Relaxed structures: P63/mmc RhTe(10-10) on Pm-3m NbO(100)

3 cells of RhTe(10-10) on 4 of NbO(100), with [0001] along [011]; the film is strained by +4.5% and −0.9% in the plane and −1.7% along its normal. The learned potential PET-MAD placed the film on the substrate, for up to three pairs of terminations. DFT then relaxed up to 6 Å on each side of the interface, with the rest of the substrate held and the rest of the film rigid, and the same atoms of each slab alone.

The strained slab of P63/mmc RhTe(10-10) alone (24 Rh and 24 Te atoms), relaxed in r2SCAN+rVV10:
48
Lattice="4.2084 4.2084 0 -8.4168 8.4168 0 0 0 25.6" pbc="T T F"
Te 1.866 1.886 6.674
Te -0.94 4.692 6.674
Te -3.746 7.497 6.674
Rh -0.546 2.28 7.883
Rh 1.471 4.297 7.883
Rh -3.352 5.085 7.883
Rh -1.334 7.103 7.883
Rh -6.157 7.891 7.883
Rh -4.14 9.908 7.883
Te 3.97 3.99 8.777
Te 1.164 6.796 8.777
Te -1.641 9.601 8.777
Te 0.462 3.289 10.044
Te -2.344 6.095 10.044
Te -5.149 8.9 10.044
Rh 0.817 0.839 11.105
Rh 2.912 2.933 11.105
Rh -1.989 3.644 11.105
Rh 0.106 5.739 11.105
Rh -4.794 6.449 11.105
Rh -2.7 8.544 11.105
Te 2.566 5.394 12.227
Te -0.239 8.199 12.227
Te -3.045 11.005 12.227
Te 1.866 1.885 13.374
Te -0.94 4.691 13.374
Te -3.746 7.496 13.374
Rh -0.59 2.231 14.532
Rh 1.514 4.338 14.531
Rh -3.396 5.037 14.532
Rh -1.291 7.144 14.531
Rh -6.201 7.842 14.532
Rh -4.097 9.95 14.531
Te 3.971 3.989 15.565
Te 1.166 6.795 15.565
Te -1.64 9.601 15.565
Te 0.465 3.287 16.854
Te -2.341 6.093 16.854
Te -5.146 8.899 16.854
Rh 0.756 0.769 17.755
Rh 2.977 2.992 17.753
Rh -2.049 3.575 17.755
Rh 0.172 5.798 17.753
Rh -4.855 6.381 17.755
Rh -2.634 8.603 17.753
Te 2.569 5.39 18.976
Te -0.237 8.196 18.976
Te -3.042 11.001 18.976
